Relaxed crystal structures

WAs2Te2 (R3m), relaxed in r2SCAN+rVV10:
{"group": "R3m", "cell": {"a": 3.56, "c": 35.5}, "sites": [["W", "3a", 0, 0, 0], ["Te", "3a", 0, 0, 0.7171], ["Te", "3a", 0, 0, 0.6162], ["As", "3a", 0, 0, 0.4821], ["As", "3a", 0, 0, 0.1875]]}

W2As4Te3Se (Pm), relaxed in r2SCAN+rVV10:
{"group": "Pm", "cell": {"a": 6.088, "b": 3.516, "c": 11.807, "beta": 99.87}, "sites": [["W", "1a", 0.006, 0, 0], ["W", "1b", 0.4906, 0.5, 0.0002], ["Te", "1a", 0.3859, 0, 0.1594], ["Te", "1b", 0.8812, 0.5, 0.153], ["Se", "1a", 0.2867, 0, 0.8635], ["Te", "1b", 0.7795, 0.5, 0.846], ["As", "1a", 0.1452, 0, 0.4467], ["As", "1b", 0.6487, 0.5, 0.4491], ["As", "1a", 0.5172, 0, 0.5667], ["As", "1b", 0.0227, 0.5, 0.5677]]}

WAs2Te2 (P3m1), relaxed in r2SCAN+rVV10:
{"group": "P3m1", "cell": {"a": 3.549, "c": 12.46}, "sites": [["W", "1b", "1/3", "2/3", 0], ["Te", "1a", 0, 0, 0.1442], ["Te", "1a", 0, 0, 0.8559], ["As", "1b", "1/3", "2/3", 0.414], ["As", "1a", 0, 0, 0.5246]]}

WAs2Te2 (R3m), relaxed in r2SCAN+D4:
{"group": "R3m", "cell": {"a": 3.558, "c": 35.426}, "sites": [["W", "3a", 0, 0, 0], ["Te", "3a", 0, 0, 0.384], ["Te", "3a", 0, 0, 0.2828], ["As", "3a", 0, 0, 0.1466], ["As", "3a", 0, 0, 0.5187]]}
